Relaxed structures from a DFT study of Sb on Ge's site at the 90° Shockley partial in Ge (Fd-3m)

They can include metastable forms and reference structures, such as a clean host or a free molecule. Learned potentials proposed many of the starting structures, and made any amorphous part.

The defect in the dipole's cell (Ge575Sb), relaxed in r2SCAN:
576
Lattice="19.6782 -19.7375 0.0104 21.9969 19.7375 -0.0297 0 0 16.0607" pbc="T T T"
Ge 20.509 -16.854 0.02
Ge 22.79 -16.018 0.017
Ge 22.696 -13.561 0.013
Ge 15.742 -13.549 0.018
Ge 18.061 -12.728 0.019
Ge 24.974 -12.697 0.009
Ge 11.009 -10.293 0.018
Ge 18.024 -10.263 0.014
Ge 24.942 -10.256 0.005
Ge 20.345 -9.447 0.011
Ge 20.373 -6.985 0.01
Ge 27.253 -7.006 -0.005
Ge 15.73 -6.156 0.004
Ge 22.697 -6.164 0.006
Ge 29.56 -6.215 0.017
Ge 8.613 -6.143 0.008
Ge 29.573 -3.775 0.024
Ge 15.832 -3.687 0.003
Ge 22.8 -3.703 0.005
Ge 3.83 -2.877 0.02
Ge 18.204 -2.878 0.003
Ge 25.131 -2.879 -0.005
Ge 18.521 -0.426 0.007
Ge 1.135 0.417 0.035
Ge 7.675 2.917 -0.004
Ge 21.152 2.87 -0.003
Ge 35.533 2.867 -0.001
Ge 14.359 3.019 0.014
Ge 30.619 3.587 0.037
Ge 23.499 3.701 -0.004
Ge 37.844 3.726 0.001
Ge 16.662 3.764 0
Ge 30.651 6.091 0.012
Ge 16.722 6.199 0.003
Ge 23.611 6.162 -0.005
Ge 33 6.937 -0.006
Ge 19.028 7.004 -0.004
Ge 25.953 6.974 -0.002
Ge 25.984 9.443 -0.006
Ge 12.157 9.453 -0.016
Ge 19.049 9.452 -0.001
Ge 14.457 10.248 0.02
Ge 21.352 10.278 -0.01
Ge 28.316 10.262 0.006
Ge 21.318 12.735 -0.012
Ge 28.291 12.74 -0.008
Ge 16.721 13.49 -0.018
Ge 23.622 13.563 -0.013
Ge 23.525 16.023 -0.013
Ge 18.902 16.829 -0.011
Ge 31.887 -3.037 0.136
Ge 3.5 -0.414 0.084
Ge 7.952 0.45 0.071
Ge 14.429 12.681 0.052
Ge 13.926 0.641 0.272
Ge 32.273 -0.66 0.578
Ge 11.606 0.649 1.301
Sb 34.728 -0.578 1.778
Ge 11.044 3.001 1.839
Ge 12.197 -6.08 1.944
Ge 12.233 -3.576 1.872
Ge 24.337 0.407 1.937
Ge 8.716 7.063 1.937
Ge 17.053 -16.842 2.03
Ge 19.349 -16.01 2.03
Ge 19.238 -13.552 2.024
Ge 26.125 -13.528 2.001
Ge 14.511 -12.785 2.026
Ge 21.541 -12.73 2.02
Ge 14.504 -10.29 2.013
Ge 21.502 -10.274 2.015
Ge 28.373 -10.254 1.983
Ge 16.843 -9.458 2.024
Ge 30.687 -9.506 2.002
Ge 9.839 -9.434 2.026
Ge 23.805 -9.442 2.016
Ge 30.671 -7.089 2.009
Ge 16.875 -6.979 2.024
Ge 23.827 -6.991 2.013
Ge 9.845 -6.925 2.011
Ge 19.219 -6.167 2.02
Ge 26.136 -6.175 2.006
Ge 5.034 -3.688 2.033
Ge 19.325 -3.701 2.021
Ge 26.223 -3.723 2.006
Ge 35.219 -3.142 2.018
Ge 21.673 -2.874 2.01
Ge 28.533 -2.92 2.044
Ge 7.354 -2.826 2.042
Ge 14.677 -2.814 1.989
Ge 28.769 -0.457 1.963
Ge 21.965 -0.42 1.988
Ge 17.492 0.424 2.037
Ge 39.381 0.433 1.994
Ge 4.268 2.886 2.017
Ge 17.72 2.881 2.012
Ge 24.657 2.859 1.99
Ge 34.175 3.531 2.011
Ge 27.051 3.645 1.987
Ge 20.042 3.705 2.007
Ge 6.512 3.768 1.981
Ge 13.273 3.897 1.995
Ge 27.13 6.127 1.993
Ge 34.169 6.06 1.998
Ge 20.148 6.161 2.003
Ge 13.3 6.301 2.009
Ge 29.491 6.923 2.036
Ge 15.609 7.032 2.011
Ge 22.467 6.993 2.002
Ge 29.508 9.428 2.011
Ge 15.611 9.459 2.024
Ge 22.501 9.455 2.001
Ge 17.904 10.275 2.007
Ge 24.822 10.279 2
Ge 17.869 12.719 2.007
Ge 24.797 12.745 1.998
Ge 20.156 13.548 2
Ge 27.117 13.58 2
Ge 20.059 15.998 1.995
Ge 22.335 16.847 1.994
Ge 22.026 19.309 2.006
Ge 32.959 -6.301 2.099
Ge 15.179 -0.385 2.083
Ge 4.674 0.436 2.09
Ge 31.71 2.763 2.112
Ge 32.918 -3.877 2.162
Ge 7.087 -0.355 2.196
Ge 31.051 0.369 2.421
Ge 11.744 -0.357 3.604
Ge 11.129 -2.763 3.909
Ge 27.646 0.382 3.947
Ge 9.889 3.853 3.861
Ge 9.873 6.276 3.921
Ge 20.518 -16.848 4.038
Ge 22.797 -16.009 4.035
Ge 15.738 -13.565 4.029
Ge 22.693 -13.558 4.028
Ge 18.058 -12.74 4.031
Ge 24.98 -12.729 4.02
Ge 11.008 -10.301 4.028
Ge 18.025 -10.275 4.026
Ge 24.938 -10.286 4.018
Ge 20.346 -9.457 4.024
Ge 27.23 -9.469 3.999
Ge 13.336 -9.425 4.013
Ge 20.374 -6.996 4.021
Ge 27.229 -7.043 4.011
Ge 13.351 -6.921 3.986
Ge 29.539 -6.313 4.014
Ge 22.693 -6.167 4.02
Ge 8.681 -6.056 4.029
Ge 15.713 -6.128 4.029
Ge 29.561 -3.908 4.026
Ge 22.795 -3.711 4.014
Ge 15.788 -3.647 4.034
Ge 8.67 -3.534 4.021
Ge 3.801 -2.886 4.031
Ge 18.182 -2.863 4.031
Ge 25.115 -2.887 4.01
Ge 3.479 -0.422 4.038
Ge 25.336 -0.431 3.987
Ge 38.252 -0.447 3.968
Ge 1.153 0.427 4.017
Ge 20.872 0.416 4.032
Ge 35.891 0.425 4.002
Ge 28.161 2.81 4.031
Ge 14.296 2.908 3.978
Ge 21.166 2.87 4.011
Ge 35.505 2.879 4.007
Ge 7.624 3.016 4.015
Ge 16.608 3.712 4.015
Ge 23.514 3.698 4
Ge 37.834 3.708 4.005
Ge 16.7 6.164 4.017
Ge 23.623 6.165 4.003
Ge 33 6.927 4.016
Ge 19.01 6.982 4.009
Ge 25.968 6.978 3.999
Ge 12.161 7.069 4.014
Ge 19.039 9.433 4.009
Ge 12.152 9.487 4.022
Ge 26.003 9.458 4.001
Ge 14.465 10.241 4.04
Ge 21.341 10.268 4.01
Ge 28.34 10.294 4.011
Ge 21.309 12.724 4.009
Ge 28.338 12.791 4.001
Ge 16.722 13.507 4.03
Ge 23.611 13.552 4.004
Ge 23.505 16.009 4.002
Ge 18.915 16.835 4.007
Ge 36.348 -3.786 4.076
Ge 18.5 -0.41 4.084
Ge 14.036 0.447 4.061
Ge 30.647 6.082 4.075
Ge 14.446 12.663 4.076
Ge 31.789 -3.009 4.189
Ge 30.605 3.576 4.152
Ge 8.052 0.628 4.3
Ge 31.233 -0.656 4.717
Ge 10.362 0.639 5.339
Ge 28.911 -0.648 5.749
Ge 10.924 2.98 5.868
Ge 17.03 -16.854 6.049
Ge 19.333 -16.022 6.046
Ge 19.229 -13.562 6.043
Ge 26.124 -13.511 6.041
Ge 14.556 -12.736 6.037
Ge 21.534 -12.74 6.038
Ge 14.528 -10.258 6.019
Ge 21.493 -10.283 6.035
Ge 28.383 -10.261 6.002
Ge 23.796 -9.458 6.026
Ge 30.683 -9.465 6.038
Ge 9.837 -9.442 6.037
Ge 16.861 -9.444 6.031
Ge 16.889 -6.975 6.025
Ge 23.813 -7.01 6.027
Ge 30.675 -7.045 6.046
Ge 9.844 -6.936 6.032
Ge 19.23 -6.166 6.028
Ge 26.118 -6.207 6.019
Ge 12.191 -6.088 6.01
Ge 26.175 -3.771 6.021
Ge 5.017 -3.709 6.027
Ge 19.339 -3.705 6.025
Ge 12.22 -3.586 5.982
Ge 28.479 -3.026 6.009
Ge 21.685 -2.875 6.024
Ge 35.168 -2.929 6.045
Ge 7.318 -2.822 6.018
Ge 34.89 -0.465 6.01
Ge 21.979 -0.423 6.034
Ge 24.31 0.423 6.015
Ge 39.385 0.422 5.98
Ge 4.274 2.899 6.032
Ge 17.706 2.873 6.024
Ge 24.634 2.874 6.018
Ge 13.234 3.74 5.995
Ge 20.037 3.697 6.015
Ge 27.007 3.685 6.018
Ge 6.523 3.792 6.044
Ge 13.268 6.185 6.005
Ge 20.145 6.158 6.016
Ge 27.112 6.155 6.018
Ge 34.231 6.154 6.024
Ge 8.733 7.045 5.956
Ge 15.575 6.987 6.026
Ge 22.469 6.982 6.012
Ge 15.594 9.427 6.043
Ge 22.501 9.445 6.013
Ge 29.498 9.451 6.026
Ge 17.897 10.24 6.02
Ge 24.822 10.265 6.011
Ge 17.874 12.682 6.023
Ge 24.792 12.732 6.008
Ge 20.152 13.55 6.016
Ge 27.108 13.562 6.008
Ge 20.065 16.008 6.022
Ge 22.345 16.85 6.013
Ge 22.062 19.318 5.998
Ge 32.975 -6.272 6.09
Ge 32.949 -3.851 6.145
Ge 14.631 -2.814 6.067
Ge 6.806 -0.385 6.129
Ge 4.503 0.432 6.071
Ge 17.32 0.429 6.093
Ge 31.992 2.805 6.138
Ge 34.312 3.68 6.051
Ge 29.466 6.963 6.05
Ge 14.895 -0.346 6.199
Ge 32.609 0.392 6.434
Ge 10.229 -0.389 7.616
Ge 27.938 0.344 7.849
Ge 10.85 -2.801 7.914
Ge 9.892 3.841 7.91
Ge 22.793 -16.016 8.049
Ge 22.698 -13.559 8.045
Ge 24.976 -12.693 8.04
Ge 11.008 -10.29 8.049
Ge 18.022 -10.266 8.045
Ge 24.947 -10.252 8.036
Ge 13.344 -9.449 8.029
Ge 20.344 -9.448 8.042
Ge 27.248 -9.436 8.01
Ge 13.376 -6.962 8.002
Ge 20.372 -6.986 8.041
Ge 27.264 -6.997 8.027
Ge 15.73 -6.156 8.035
Ge 22.697 -6.164 8.037
Ge 29.571 -6.196 8.048
Ge 8.613 -6.142 8.037
Ge 36.327 -3.801 8.023
Ge 8.528 -3.666 8.027
Ge 15.831 -3.687 8.033
Ge 22.8 -3.702 8.036
Ge 18.203 -2.878 8.033
Ge 25.132 -2.878 8.026
Ge 18.52 -0.426 8.038
Ge 25.513 -0.434 7.956
Ge 38.346 -0.437 8.002
Ge 20.852 0.419 8.02
Ge 36.044 0.388 7.963
Ge 28.208 2.812 7.984
Ge 7.675 2.917 8.026
Ge 21.152 2.87 8.027
Ge 14.359 3.018 8.044
Ge 23.498 3.702 8.026
Ge 37.832 3.713 8.04
Ge 16.662 3.764 8.03
Ge 30.651 6.091 8.043
Ge 16.722 6.199 8.033
Ge 23.611 6.163 8.025
Ge 9.866 6.262 7.965
Ge 32.997 6.943 8.027
Ge 12.165 7.034 8.007
Ge 19.028 7.003 8.026
Ge 25.952 6.974 8.028
Ge 25.984 9.443 8.024
Ge 12.158 9.454 8.016
Ge 19.05 9.451 8.031
Ge 21.352 10.279 8.022
Ge 28.316 10.263 8.036
Ge 21.318 12.735 8.023
Ge 28.291 12.74 8.021
Ge 16.72 13.502 8.018
Ge 23.622 13.562 8.018
Ge 23.526 16.022 8.021
Ge 18.896 16.834 8.022
Ge 20.513 -16.853 8.055
Ge 15.739 -13.559 8.051
Ge 18.057 -12.733 8.051
Ge 29.603 -3.752 8.057
Ge 3.831 -2.877 8.052
Ge 3.504 -0.414 8.119
Ge 1.143 0.418 8.077
Ge 7.952 0.45 8.101
Ge 35.53 2.827 8.05
Ge 30.619 3.588 8.07
Ge 14.458 10.25 8.052
Ge 14.432 12.682 8.087
Ge 31.912 -2.987 8.184
Ge 13.926 0.641 8.302
Ge 32.473 -0.645 8.71
Ge 11.606 0.649 9.331
Ge 34.779 -0.632 9.769
Ge 12.233 -3.575 9.902
Ge 11.044 3 9.869
Ge 26.126 -13.527 10.031
Ge 21.54 -12.731 10.05
Ge 14.503 -10.292 10.044
Ge 21.502 -10.274 10.046
Ge 28.376 -10.251 10.013
Ge 30.689 -9.499 10.031
Ge 23.805 -9.441 10.046
Ge 30.68 -7.081 10.038
Ge 23.829 -6.99 10.043
Ge 9.844 -6.923 10.041
Ge 26.139 -6.172 10.035
Ge 12.197 -6.079 9.975
Ge 26.228 -3.72 10.036
Ge 35.216 -3.021 10.045
Ge 21.672 -2.874 10.04
Ge 14.677 -2.814 10.019
Ge 28.793 -0.454 9.986
Ge 21.965 -0.42 10.019
Ge 24.337 0.407 9.967
Ge 39.372 0.42 10.032
Ge 4.27 2.887 10.049
Ge 17.72 2.881 10.042
Ge 24.656 2.859 10.02
Ge 34.17 3.539 10.04
Ge 27.05 3.646 10.016
Ge 20.042 3.704 10.038
Ge 6.513 3.769 10.012
Ge 13.273 3.897 10.025
Ge 27.129 6.127 10.023
Ge 34.163 6.06 10.028
Ge 20.148 6.161 10.034
Ge 13.3 6.301 10.039
Ge 15.61 7.032 10.041
Ge 22.468 6.993 10.032
Ge 8.718 7.066 9.968
Ge 29.508 9.431 10.04
Ge 22.502 9.455 10.032
Ge 17.904 10.277 10.037
Ge 24.823 10.278 10.03
Ge 17.867 12.72 10.038
Ge 24.798 12.745 10.029
Ge 20.153 13.553 10.031
Ge 27.117 13.58 10.031
Ge 20.054 16.004 10.027
Ge 22.332 16.846 10.026
Ge 22.02 19.308 10.04
Ge 17.053 -16.853 10.062
Ge 19.346 -16.012 10.062
Ge 19.237 -13.555 10.055
Ge 14.506 -12.788 10.056
Ge 16.841 -9.459 10.054
Ge 9.837 -9.431 10.057
Ge 16.874 -6.98 10.054
Ge 32.967 -6.288 10.131
Ge 19.218 -6.168 10.05
Ge 5.034 -3.689 10.064
Ge 19.324 -3.701 10.051
Ge 28.539 -2.915 10.071
Ge 7.355 -2.827 10.073
Ge 15.179 -0.384 10.113
Ge 4.678 0.436 10.123
Ge 17.492 0.425 10.068
Ge 31.71 2.765 10.142
Ge 29.489 6.927 10.065
Ge 15.612 9.458 10.053
Ge 32.953 -3.866 10.186
Ge 7.09 -0.355 10.227
Ge 31.082 0.361 10.429
Ge 11.744 -0.357 11.635
Ge 11.129 -2.763 11.939
Ge 35.756 0.356 11.859
Ge 9.89 3.853 11.891
Ge 24.98 -12.729 12.05
Ge 24.938 -10.286 12.048
Ge 27.23 -9.469 12.029
Ge 13.335 -9.424 12.042
Ge 27.229 -7.042 12.04
Ge 13.351 -6.92 12.015
Ge 29.539 -6.313 12.041
Ge 22.692 -6.168 12.049
Ge 22.795 -3.711 12.043
Ge 25.115 -2.887 12.037
Ge 25.343 -0.43 12.013
Ge 38.173 -0.441 11.978
Ge 1.155 0.426 12.046
Ge 27.656 0.381 11.968
Ge 35.491 2.829 12.015
Ge 14.296 2.908 12.008
Ge 21.166 2.87 12.041
Ge 7.625 3.016 12.046
Ge 16.608 3.712 12.045
Ge 23.514 3.698 12.03
Ge 37.814 3.688 12.028
Ge 16.701 6.164 12.047
Ge 23.623 6.164 12.033
Ge 9.874 6.275 11.951
Ge 32.997 6.934 12.042
Ge 19.01 6.981 12.04
Ge 25.967 6.979 12.029
Ge 12.161 7.068 12.043
Ge 19.039 9.432 12.038
Ge 26.003 9.458 12.031
Ge 21.341 10.268 12.04
Ge 28.34 10.295 12.041
Ge 21.308 12.725 12.037
Ge 28.339 12.791 12.032
Ge 23.61 13.552 12.034
Ge 23.505 16.009 12.031
Ge 18.899 16.846 12.033
Ge 20.519 -16.849 12.067
Ge 22.797 -16.009 12.066
Ge 15.729 -13.58 12.056
Ge 22.693 -13.559 12.057
Ge 18.05 -12.748 12.059
Ge 11.007 -10.297 12.057
Ge 18.021 -10.281 12.055
Ge 20.343 -9.46 12.053
Ge 20.373 -6.998 12.051
Ge 8.682 -6.055 12.06
Ge 15.712 -6.128 12.059
Ge 29.564 -3.908 12.052
Ge 36.333 -3.777 12.074
Ge 15.788 -3.647 12.065
Ge 8.671 -3.534 12.052
Ge 3.8 -2.886 12.061
Ge 18.182 -2.863 12.061
Ge 3.48 -0.423 12.068
Ge 18.5 -0.41 12.115
Ge 14.036 0.447 12.091
Ge 20.872 0.416 12.062
Ge 28.16 2.811 12.06
Ge 30.644 6.087 12.104
Ge 12.152 9.486 12.051
Ge 14.465 10.238 12.069
Ge 14.447 12.658 12.102
Ge 16.716 13.518 12.055
Ge 31.793 -3.01 12.201
Ge 30.598 3.584 12.172
Ge 8.053 0.627 12.331
Ge 31.224 -0.658 12.718
Ge 10.363 0.639 13.37
Ge 28.913 -0.649 13.776
Ge 10.924 2.98 13.899
Ge 14.527 -10.258 14.047
Ge 28.382 -10.263 14.031
Ge 26.116 -6.208 14.047
Ge 12.192 -6.088 14.04
Ge 26.172 -3.772 14.049
Ge 12.22 -3.586 14.012
Ge 28.475 -3.028 14.031
Ge 7.318 -2.823 14.049
Ge 34.874 -0.466 13.97
Ge 24.313 0.422 14.042
Ge 39.361 0.414 13.975
Ge 24.635 2.874 14.049
Ge 13.234 3.74 14.026
Ge 20.037 3.697 14.046
Ge 27.007 3.686 14.047
Ge 34.31 3.681 14.05
Ge 13.268 6.185 14.035
Ge 20.145 6.158 14.047
Ge 27.112 6.155 14.048
Ge 34.23 6.155 14.045
Ge 8.732 7.043 13.986
Ge 22.469 6.982 14.043
Ge 22.501 9.444 14.043
Ge 17.896 10.24 14.048
Ge 24.822 10.265 14.041
Ge 17.873 12.682 14.042
Ge 24.792 12.731 14.038
Ge 20.15 13.552 14.044
Ge 27.109 13.562 14.038
Ge 20.061 16.011 14.039
Ge 22.341 16.85 14.04
Ge 22.047 19.317 14.017
Ge 17.026 -16.859 14.068
Ge 19.328 -16.025 14.073
Ge 19.227 -13.564 14.07
Ge 26.123 -13.512 14.071
Ge 14.555 -12.735 14.063
Ge 21.531 -12.741 14.067
Ge 21.491 -10.285 14.064
Ge 23.794 -9.459 14.055
Ge 30.682 -9.468 14.066
Ge 9.837 -9.442 14.068
Ge 16.861 -9.444 14.06
Ge 16.889 -6.975 14.055
Ge 23.811 -7.012 14.056
Ge 30.672 -7.048 14.074
Ge 9.844 -6.936 14.063
Ge 32.973 -6.28 14.113
Ge 19.231 -6.166 14.058
Ge 5.017 -3.71 14.057
Ge 19.339 -3.705 14.055
Ge 21.685 -2.875 14.054
Ge 35.162 -2.93 14.059
Ge 14.632 -2.814 14.098
Ge 21.981 -0.423 14.063
Ge 4.504 0.432 14.1
Ge 17.32 0.429 14.124
Ge 4.274 2.898 14.062
Ge 17.706 2.873 14.055
Ge 6.523 3.791 14.074
Ge 15.575 6.986 14.056
Ge 29.466 6.964 14.081
Ge 15.594 9.425 14.073
Ge 29.498 9.452 14.057
Ge 32.945 -3.859 14.157
Ge 6.806 -0.385 14.159
Ge 14.895 -0.346 14.23
Ge 31.985 2.819 14.157
Ge 32.6 0.406 14.414
Ge 10.229 -0.389 15.647
Ge 10.851 -2.801 15.945
Ge 27.937 0.343 15.877
Ge 36.09 0.447 15.86
Ge 9.891 3.84 15.94
Ge 27.243 -9.443 16.04
Ge 13.376 -6.962 16.032
Ge 36.336 -3.811 16.023
Ge 25.512 -0.435 15.985
Ge 38.366 -0.441 16.023
Ge 20.854 0.418 16.049
Ge 28.207 2.811 16.014
Ge 9.865 6.261 15.995
Ge 12.165 7.033 16.037
Ge 13.345 -9.45 16.058
Ge 8.528 -3.666 16.057
